Relaxed structures from a DFT study of these cases:
- the reaction O-H* + MoF6 → O-MoF5* + HF on methylated amorphous SiO2 (a model of SiOCH), with 2.8 Si-CH3 and 1.4 OH per nm²
- the reaction MoF6 → MoF5* + F* (opening one of the surface's Si-O bonds) on methylated amorphous SiO2 (a model of SiOCH), with 2.8 Si-CH3 and 1.4 OH per nm²
- MoF6 adsorbed on methylated amorphous SiO2 (a model of SiOCH), with 2.8 Si-CH3 and 1.4 OH per nm²

They can include metastable forms and reference structures, such as a clean host or a free molecule. Learned potentials proposed many of the starting structures, and made any amorphous part.

A slab (C4F5H19MoO56Si29), relaxed in r2SCAN+rVV10 with the first 34 atoms held:
114
Lattice="12.0481 0 0 -0.1842 12.0409 0 0 0 30" pbc="T T F"
H 6.495 8.504 6
H 1.397 2.37 6.221
H 5.891 4.253 6.189
H 11.44 11.547 6.236
O 0.269 11.59 6.618
O 0.771 2.226 6.933
O 8.161 3.645 7.092
H 10.634 4.226 7.212
Si 6.606 3.958 7.436
Si 6.571 8.685 7.449
Si 0.771 0.764 7.654
O 7.192 10.182 7.744
H 2.94 4.14 7.884
Si 9.444 3.98 8.027
O 5.941 2.668 8.148
O 7.549 7.546 8.092
O 5.076 8.57 8.086
O 2.237 0.405 8.21
O 6.488 5.182 8.481
O 9.145 0.083 8.704
O 11.695 0.874 8.784
O 9.067 5.368 8.81
O 3.884 10.753 8.875
O 9.703 2.679 8.951
Si 7.654 6.183 8.968
Si 7.948 10.878 9
Si 3.326 0.06 9.346
Si 10.2 1.178 9.301
Si 4.285 9.267 9.312
O 8.806 9.659 9.647
O 2.968 8.441 9.835
O 6.863 11.426 10.101
O 5.329 9.28 10.562
O 2.308 11.819 10.685
Si 3.014 4.299 9.33
O 3.007 5.893 9.464
O 4.472 1.164 9.66
Si 5.363 2.515 9.667
O 4.384 3.748 9.989
O 1.804 3.594 10.151
O 7.315 6.462 10.517
Si 2.852 7.022 10.58
O 6.536 2.622 10.803
O 10.328 1.094 10.905
Si 9.207 9.484 11.212
O 1.412 6.792 11.292
O 11.733 3.268 11.547
O 10.683 10.039 11.485
O 4.146 7.024 11.571
Si 1.309 3.315 11.671
O 9.028 7.971 11.718
Si 7.092 11.466 11.715
Si 10.465 2.352 11.913
O 9.034 3.161 11.865
Si 4.976 8.393 11.916
Si 7.572 2.413 12.033
Si 7.685 7.089 11.953
Si 2.018 0.288 12.141
O 7.935 0.848 12.07
O 8.185 10.358 12.096
O 1.968 1.924 12.214
O 0.326 11.828 12.366
O 6.419 7.963 12.513
O 1.696 4.575 12.644
O 5.865 11.259 12.74
Si 1.16 6.122 12.757
Si 11.439 10.6 12.797
O 3.987 9.228 12.874
O 8.015 5.962 13.035
O 2.771 11.594 13.232
O 0.245 9.345 13.324
O 10.747 1.832 13.413
O 11.699 6.117 13.356
O 7.056 2.767 13.529
H 9.194 3.89 13.744
O 1.928 7.175 13.742
O 10.386 11.252 13.884
Si 3.362 10.265 13.958
Si 10.253 0.705 14.442
Si 1.129 8.471 14.374
Si 5.96 11.241 14.407
O 9.139 4.261 14.634
Si 8.497 5.768 14.583
H 7.066 9.122 14.717
H 8.283 10.386 14.721
O 6.204 0.729 14.91
O 8.747 1.036 14.852
Si 7.33 1.885 14.909
Si 11.309 6.455 14.944
O 2.268 9.493 14.876
O 9.717 6.786 14.965
O 4.538 10.695 14.951
C 7.279 10.139 15.052
F 1.668 0.814 15.442
H 6.229 5.448 15.447
O 0.068 7.82 15.403
H 11.443 4.122 15.704
C 7.088 6.06 15.722
H 6.786 7.108 15.659
O 11.162 0.878 15.814
H 0.885 5.017 16.048
C 11.843 5.079 16.038
H 7.25 10.152 16.144
F 0.185 10.762 16.439
C 7.163 2.774 16.5
H 6.205 3.291 16.563
H 7.968 3.474 16.696
H 7.346 5.857 16.762
Mo 0.551 0.504 16.884
H 11.519 5.246 17.068
H 7.166 2.008 17.28
F 0.78 2.249 17.416
F 2.068 0.01 17.804
F 11.578 0.238 18.387
